Relaxed structures: YInCu2Te4

In YInCu2Te4, every Y atom was replaced by La, Er or Lu. Each began in the structure of YInCu2Te4, and the atoms and the lattice relaxed within its symmetry.

LaInCu2Te4 (P2/m), relaxed in PBEsol (VASP):
{"group": "P2/m", "cell": {"a": 7.082, "b": 4.371, "c": 7.385, "beta": 96.55}, "sites": [["Cu", "2m", 0.3923, 0, 0.3466], ["In", "1f", 0, 0.5, 0.5], ["La", "1a", 0, 0, 0], ["Te", "2m", 0.2482, 0, 0.6648], ["Te", "2n", 0.2743, 0.5, 0.1903]]}

LuInCu2Te4 (P2/m), relaxed in PBEsol (VASP):
{"group": "P2/m", "cell": {"a": 6.961, "b": 4.261, "c": 7.137, "beta": 95.46}, "sites": [["Cu", "2m", 0.3895, 0, 0.3412], ["In", "1f", 0, 0.5, 0.5], ["Lu", "1a", 0, 0, 0], ["Te", "2m", 0.2463, 0, 0.6751], ["Te", "2n", 0.2661, 0.5, 0.1665]]}

LaInCu2Te4 (P2/m), held on the lattice of YInCu2Te4, relaxed in r2SCAN (VASP):
{"group": "P2/m", "cell": {"a": 7.088, "b": 4.312, "c": 7.409, "beta": 95.32}, "sites": [["Cu", "2m", 0.3962, 0, 0.3461], ["In", "1f", 0, 0.5, 0.5], ["La", "1a", 0, 0, 0], ["Te", "2m", 0.2457, 0, 0.6628], ["Te", "2n", 0.2778, 0.5, 0.1863]]}

LaInCu2Te4 (P2/m), held on the lattice of YInCu2Te4, relaxed in PBEsol (VASP):
{"group": "P2/m", "cell": {"a": 6.989, "b": 4.291, "c": 7.2, "beta": 95.86}, "sites": [["Cu", "2m", 0.3888, 0, 0.3442], ["In", "1f", 0, 0.5, 0.5], ["La", "1a", 0, 0, 0], ["Te", "2m", 0.2499, 0, 0.6658], ["Te", "2n", 0.2868, 0.5, 0.1748]]}
